Relaxed surfaces of Nb12O29 (C2/m)

Miller indices refer to the conventional cell with roughly a = 21.1 Å, b = 3.9 Å, c = 16.0 Å, beta = 113.1°. A slab's termination, or an adsorbate's site, needn't be the most stable one. Unless it was free, the lattice is the bulk crystal's, which may come from another functional.

A (001) slab with H added as an adsorbate (1 H, 24 Nb and 58 O atoms, net moment 1.6 μB), relaxed in r2SCAN with the first 44 atoms held:
83
Lattice="7.6232 0 0 -1.9058 10.4223 0 0 0 27.6654" pbc="T T F"
O 1.906 0.004 6.213
O 5.717 0.004 6.213
O 0 2.054 6.346
O 3.812 2.054 6.346
O 1.906 4.369 6.342
O 5.717 4.369 6.342
O 0 6.06 6.341
O 3.812 6.06 6.341
O 1.906 8.376 6.347
O 5.717 8.376 6.347
Nb 0 0.004 6.718
Nb 3.812 0.004 6.718
Nb 0 3.835 6.78
Nb 3.812 3.835 6.78
Nb 1.906 6.594 6.779
Nb 5.717 6.594 6.779
O 0 0.004 8.464
O 3.812 0.004 8.464
O 0 3.872 8.539
O 3.812 3.872 8.539
O 1.906 6.553 8.538
O 5.717 6.553 8.538
O 1.906 0 10.425
O 5.717 0 10.425
O 1.906 4.343 10.537
O 5.717 4.343 10.537
O 0 6.08 10.536
O 3.812 6.08 10.536
O 0 2.012 10.607
O 3.812 2.012 10.607
O 1.906 8.411 10.606
O 5.717 8.411 10.606
Nb 0 0 10.685
Nb 3.812 0 10.685
Nb 0 3.819 10.691
Nb 3.812 3.819 10.691
Nb 1.906 6.603 10.69
Nb 5.717 6.603 10.69
O 0 0 12.583
O 3.812 0 12.583
O 0 3.939 12.583
O 3.812 3.939 12.583
O 1.906 6.483 12.582
O 5.717 6.483 12.582
Nb 0.067 0.003 14.479
O -0.021 2.006 14.545
Nb -0.013 3.819 14.474
Nb 1.892 6.608 14.47
Nb 5.707 6.609 14.471
O 1.884 8.422 14.532
O 5.707 8.422 14.544
Nb 1.972 10.42 14.481
O 3.799 2.008 14.619
Nb 3.799 3.824 14.595
O 1.889 4.356 14.608
O 5.714 4.356 14.61
O -0.009 6.078 14.587
O 3.801 6.11 14.614
O 1.909 0.022 14.728
O 5.717 0.011 14.73
O -0.008 3.823 16.579
O 3.798 4.013 16.601
O 1.833 6.574 16.582
O 5.785 6.563 16.58
O 1.902 10.278 16.666
O 5.717 10.382 16.674
Nb -0.002 3.775 18.342
Nb 1.909 6.52 18.34
Nb 5.717 6.554 18.339
Nb 1.904 10.286 18.415
Nb 5.72 10.37 18.423
Nb 3.824 3.693 18.482
O 3.816 6.138 18.638
O 3.828 1.899 18.728
O 1.88 4.325 18.682
O 5.739 4.321 18.694
O -0.01 1.984 18.785
O -0.004 5.983 18.791
O 1.86 8.296 18.849
O 5.761 8.335 18.796
O 3.811 10.322 18.902
O 0 10.366 18.906
H 3.786 4.219 20.229

A (001) slab with N added as an adsorbate (1 N, 24 Nb and 58 O atoms), relaxed in r2SCAN with the first 44 atoms held:
83
Lattice="7.6232 0 0 -1.9058 10.4223 0 0 0 27.6654" pbc="T T F"
O 1.906 0.004 6.213
O 5.717 0.004 6.213
O 0 2.054 6.346
O 3.812 2.054 6.346
O 1.906 4.369 6.342
O 5.717 4.369 6.342
O 0 6.06 6.341
O 3.812 6.06 6.341
O 1.906 8.376 6.347
O 5.717 8.376 6.347
Nb 0 0.004 6.718
Nb 3.812 0.004 6.718
Nb 0 3.835 6.78
Nb 3.812 3.835 6.78
Nb 1.906 6.594 6.779
Nb 5.717 6.594 6.779
O 0 0.004 8.464
O 3.812 0.004 8.464
O 0 3.872 8.539
O 3.812 3.872 8.539
O 1.906 6.553 8.538
O 5.717 6.553 8.538
O 1.906 0 10.425
O 5.717 0 10.425
O 1.906 4.343 10.537
O 5.717 4.343 10.537
O 0 6.08 10.536
O 3.812 6.08 10.536
O 0 2.012 10.607
O 3.812 2.012 10.607
O 1.906 8.411 10.606
O 5.717 8.411 10.606
Nb 0 0 10.685
Nb 3.812 0 10.685
Nb 0 3.819 10.691
Nb 3.812 3.819 10.691
Nb 1.906 6.603 10.69
Nb 5.717 6.603 10.69
O 0 0 12.583
O 3.812 0 12.583
O 0 3.939 12.583
O 3.812 3.939 12.583
O 1.906 6.483 12.582
O 5.717 6.483 12.582
O 3.787 1.999 14.528
Nb -0.007 3.816 14.506
Nb 3.797 3.779 14.517
Nb 5.701 6.599 14.536
Nb -1.799 10.417 14.517
O 1.917 0.031 14.649
O 0.011 2.008 14.553
O 1.897 4.332 14.578
O 5.709 4.299 14.604
O -0.048 6.039 14.588
O 3.843 6.052 14.59
O 1.912 8.443 14.597
O 5.708 8.421 14.584
Nb 2.019 10.334 14.556
O 5.746 0.056 14.658
Nb 1.9 6.563 14.797
O 1.897 6.471 16.54
O 0.001 0.051 16.602
O 3.806 0.081 16.59
O 0.044 3.903 16.552
O 3.753 3.867 16.559
O 5.708 6.526 16.576
Nb 0.016 3.891 18.34
Nb -0.004 0.065 18.381
Nb 3.783 3.87 18.356
Nb 5.707 6.64 18.381
Nb 1.899 10.418 18.397
O 5.715 4.276 18.651
O 5.705 8.456 18.72
O 1.91 8.615 18.747
O 1.87 0.119 18.847
O 5.743 0.145 18.842
O 0.021 2.109 18.758
O 3.779 2.127 18.832
O 1.894 4.374 18.806
O -0.139 6.02 18.847
O 3.94 6.019 18.861
Nb 1.902 6.638 19.194
N 1.893 6.644 20.866

A (001) slab with N added as an adsorbate (1 N, 24 Nb and 58 O atoms), relaxed in r2SCAN with the first 44 atoms held:
83
Lattice="7.6232 0 0 -1.9058 10.4223 0 0 0 27.6654" pbc="T T F"
O 1.906 0.004 6.213
O 5.717 0.004 6.213
O 0 2.054 6.346
O 3.812 2.054 6.346
O 1.906 4.369 6.342
O 5.717 4.369 6.342
O 0 6.06 6.341
O 3.812 6.06 6.341
O 1.906 8.376 6.347
O 5.717 8.376 6.347
Nb 0 0.004 6.718
Nb 3.812 0.004 6.718
Nb 0 3.835 6.78
Nb 3.812 3.835 6.78
Nb 1.906 6.594 6.779
Nb 5.717 6.594 6.779
O 0 0.004 8.464
O 3.812 0.004 8.464
O 0 3.872 8.539
O 3.812 3.872 8.539
O 1.906 6.553 8.538
O 5.717 6.553 8.538
O 1.906 0 10.425
O 5.717 0 10.425
O 1.906 4.343 10.537
O 5.717 4.343 10.537
O 0 6.08 10.536
O 3.812 6.08 10.536
O 0 2.012 10.607
O 3.812 2.012 10.607
O 1.906 8.411 10.606
O 5.717 8.411 10.606
Nb 0 0 10.685
Nb 3.812 0 10.685
Nb 0 3.819 10.691
Nb 3.812 3.819 10.691
Nb 1.906 6.603 10.69
Nb 5.717 6.603 10.69
O 0 0 12.583
O 3.812 0 12.583
O 0 3.939 12.583
O 3.812 3.939 12.583
O 1.906 6.483 12.582
O 5.717 6.483 12.582
O 1.874 4.378 14.44
O 3.816 6.045 14.442
O 3.865 1.986 14.487
Nb 3.8 3.811 14.508
Nb 1.882 6.615 14.507
O 1.82 8.438 14.484
Nb 2.018 10.42 14.536
Nb 0.111 0.001 14.551
O -0.033 1.99 14.581
Nb 0.006 3.814 14.63
O 5.686 4.323 14.639
O 0.004 6.099 14.637
Nb 5.678 6.608 14.631
O 5.72 8.432 14.58
O 1.921 0.045 14.692
O 3.829 10.367 14.697
O 3.336 3.78 16.426
O 2.346 6.655 16.425
O 0.069 3.966 16.531
O 5.625 6.458 16.532
O 3.815 0.011 16.611
O 0.012 0.003 16.656
O 5.485 3.516 18.006
O 0.195 6.936 18.008
Nb 3.689 3.738 18.205
Nb 1.991 6.708 18.205
Nb 3.83 0.018 18.407
Nb -0.145 3.808 18.442
Nb 5.828 6.628 18.444
Nb 0.021 0.002 18.454
O 1.719 4.637 18.671
O 3.959 5.808 18.672
O 3.439 1.978 18.818
O 2.244 8.465 18.818
O 5.687 0.207 18.853
O 0.106 1.992 18.936
O 5.571 8.454 18.934
O -0.004 10.248 18.861
N 6.651 5.222 19.442

A (001) slab with N added as an adsorbate (1 N, 24 Nb and 58 O atoms), relaxed in r2SCAN with the first 44 atoms held:
83
Lattice="7.6232 0 0 -1.9058 10.4223 0 0 0 27.6654" pbc="T T F"
O 1.906 0.004 6.213
O 5.717 0.004 6.213
O 0 2.054 6.346
O 3.812 2.054 6.346
O 1.906 4.369 6.342
O 5.717 4.369 6.342
O 0 6.06 6.341
O 3.812 6.06 6.341
O 1.906 8.376 6.347
O 5.717 8.376 6.347
Nb 0 0.004 6.718
Nb 3.812 0.004 6.718
Nb 0 3.835 6.78
Nb 3.812 3.835 6.78
Nb 1.906 6.594 6.779
Nb 5.717 6.594 6.779
O 0 0.004 8.464
O 3.812 0.004 8.464
O 0 3.872 8.539
O 3.812 3.872 8.539
O 1.906 6.553 8.538
O 5.717 6.553 8.538
O 1.906 0 10.425
O 5.717 0 10.425
O 1.906 4.343 10.537
O 5.717 4.343 10.537
O 0 6.08 10.536
O 3.812 6.08 10.536
O 0 2.012 10.607
O 3.812 2.012 10.607
O 1.906 8.411 10.606
O 5.717 8.411 10.606
Nb 0 0 10.685
Nb 3.812 0 10.685
Nb 0 3.819 10.691
Nb 3.812 3.819 10.691
Nb 1.906 6.603 10.69
Nb 5.717 6.603 10.69
O 0 0 12.583
O 3.812 0 12.583
O 0 3.939 12.583
O 3.812 3.939 12.583
O 1.906 6.483 12.582
O 5.717 6.483 12.582
O 3.813 6.048 14.42
O 3.849 2.006 14.532
Nb 0.018 3.801 14.543
Nb 3.829 3.808 14.534
O 5.762 8.428 14.54
Nb 5.628 10.389 14.543
O 5.722 0.023 14.632
O 1.907 0.06 14.631
O 0.014 2.004 14.561
O 1.912 4.327 14.563
O 5.734 4.335 14.566
O 0.005 6.077 14.63
Nb 1.953 6.599 14.605
Nb 5.732 6.596 14.573
O 1.928 8.433 14.569
Nb 1.813 10.403 14.552
O 3.815 3.934 16.53
O 2.112 6.473 16.503
O 5.381 6.491 16.45
O 0.049 0.002 16.581
O 3.866 0.073 16.582
O 0.023 3.911 16.556
N -0.167 7.859 17.366
Nb 1.224 7.071 18.103
Nb 5.842 6.922 18.233
Nb 0.124 0.024 18.384
Nb 3.925 0.141 18.391
Nb 0.004 3.751 18.376
Nb 3.786 3.937 18.35
O 5.815 3.69 18.714
O 1.941 4.397 18.735
O 5.752 0.292 18.8
O 0.294 1.972 18.786
O 3.636 2.085 18.782
O 4.402 5.769 18.863
O 2.055 8.608 18.852
O 0.023 10.354 18.871
O -0.235 5.876 18.983
O 5.399 8.575 18.97

A (001) slab (24 Nb and 58 O atoms, net moment 2 μB), relaxed in r2SCAN with the first 44 atoms held:
82
Lattice="7.6232 0 0 -1.9058 10.4223 0 0 0 27.6654" pbc="T T F"
O 1.906 0.004 6.213
O 5.717 0.004 6.213
O 0 2.054 6.346
O 3.812 2.054 6.346
O 1.906 4.369 6.342
O 5.717 4.369 6.342
O 0 6.06 6.341
O 3.812 6.06 6.341
O 1.906 8.376 6.347
O 5.717 8.376 6.347
Nb 0 0.004 6.718
Nb 3.812 0.004 6.718
Nb 0 3.835 6.78
Nb 3.812 3.835 6.78
Nb 1.906 6.594 6.779
Nb 5.717 6.594 6.779
O 0 0.004 8.464
O 3.812 0.004 8.464
O 0 3.872 8.539
O 3.812 3.872 8.539
O 1.906 6.553 8.538
O 5.717 6.553 8.538
O 1.906 0 10.425
O 5.717 0 10.425
O 1.906 4.343 10.537
O 5.717 4.343 10.537
O 0 6.08 10.536
O 3.812 6.08 10.536
O 0 2.012 10.607
O 3.812 2.012 10.607
O 1.906 8.411 10.606
O 5.717 8.411 10.606
Nb 0 0 10.685
Nb 3.812 0 10.685
Nb 0 3.819 10.691
Nb 3.812 3.819 10.691
Nb 1.906 6.603 10.69
Nb 5.717 6.603 10.69
O 0 0 12.583
O 3.812 0 12.583
O 0 3.939 12.583
O 3.812 3.939 12.583
O 1.906 6.483 12.582
O 5.717 6.483 12.582
Nb 3.777 0 14.481
Nb 7.588 -0.001 14.481
Nb 0.004 3.818 14.476
Nb 3.816 3.819 14.475
Nb 1.91 6.603 14.474
Nb 5.722 6.603 14.474
O 0.002 2.01 14.559
O 3.817 2.011 14.559
O 1.909 4.343 14.63
O 5.721 4.344 14.63
O 0.003 6.078 14.631
O 3.815 6.079 14.63
O 1.908 8.411 14.557
O 5.723 8.411 14.559
O 1.903 0.002 14.741
O 3.809 10.42 14.741
O 0.002 3.868 16.627
O 3.814 3.867 16.627
O 1.908 6.556 16.627
O 5.718 6.552 16.626
O 0.001 -0.001 16.7
O 3.813 0 16.7
Nb 0.001 -0.001 18.446
Nb 3.813 0 18.447
Nb 0.002 3.831 18.385
Nb 3.814 3.831 18.386
Nb 1.908 6.591 18.386
Nb 5.719 6.59 18.385
O 0 2.049 18.818
O 3.814 2.049 18.82
O 1.907 4.363 18.824
O 5.719 4.366 18.825
O 0.002 6.056 18.822
O 3.812 6.055 18.823
O 1.907 8.373 18.82
O 5.718 8.371 18.819
O 1.907 -0.001 18.95
O 3.813 10.421 18.951

A (001) slab with OH added as an adsorbate (1 H, 24 Nb and 59 O atoms, net moment 1.7 μB), relaxed in r2SCAN with the first 44 atoms held:
84
Lattice="7.6232 0 0 -1.9058 10.4223 0 0 0 27.6654" pbc="T T F"
O 1.906 0.004 6.213
O 5.717 0.004 6.213
O 0 2.054 6.346
O 3.812 2.054 6.346
O 1.906 4.369 6.342
O 5.717 4.369 6.342
O 0 6.06 6.341
O 3.812 6.06 6.341
O 1.906 8.376 6.347
O 5.717 8.376 6.347
Nb 0 0.004 6.718
Nb 3.812 0.004 6.718
Nb 0 3.835 6.78
Nb 3.812 3.835 6.78
Nb 1.906 6.594 6.779
Nb 5.717 6.594 6.779
O 0 0.004 8.464
O 3.812 0.004 8.464
O 0 3.872 8.539
O 3.812 3.872 8.539
O 1.906 6.553 8.538
O 5.717 6.553 8.538
O 1.906 0 10.425
O 5.717 0 10.425
O 1.906 4.343 10.537
O 5.717 4.343 10.537
O 0 6.08 10.536
O 3.812 6.08 10.536
O 0 2.012 10.607
O 3.812 2.012 10.607
O 1.906 8.411 10.606
O 5.717 8.411 10.606
Nb 0 0 10.685
Nb 3.812 0 10.685
Nb 0 3.819 10.691
Nb 3.812 3.819 10.691
Nb 1.906 6.603 10.69
Nb 5.717 6.603 10.69
O 0 0 12.583
O 3.812 0 12.583
O 0 3.939 12.583
O 3.812 3.939 12.583
O 1.906 6.483 12.582
O 5.717 6.483 12.582
Nb 3.878 0.001 14.477
O 3.792 2.007 14.541
Nb 3.797 3.817 14.47
Nb 1.893 6.609 14.468
Nb 5.704 6.607 14.467
O 1.89 8.422 14.537
O 5.699 8.419 14.509
Nb -1.84 10.415 14.48
O -0.015 2.012 14.621
Nb -0.013 3.822 14.599
O 1.899 4.354 14.619
O 5.703 4.355 14.618
O -0.011 6.099 14.618
O 3.801 6.082 14.603
O 1.905 0.019 14.729
O 5.718 0.023 14.727
O 3.806 3.826 16.566
O 1.928 6.59 16.581
O 5.681 6.612 16.583
O 5.71 10.221 16.648
O -0.014 3.961 16.655
O 1.901 10.39 16.674
Nb 3.802 3.793 18.326
Nb 5.717 6.548 18.341
Nb 1.895 6.575 18.338
Nb 5.711 10.307 18.396
Nb 1.902 10.389 18.422
Nb 0.001 3.719 18.535
O 0.007 1.897 18.592
O 1.945 4.375 18.659
O 5.665 4.377 18.662
O -0.002 6.118 18.726
O 3.799 2.005 18.781
O 3.801 6.036 18.771
O 1.924 8.355 18.81
O 5.685 8.311 18.879
O -0.006 10.346 18.898
O 3.806 10.374 18.9
O -0.014 3.893 20.483
H -0.055 4.636 21.085
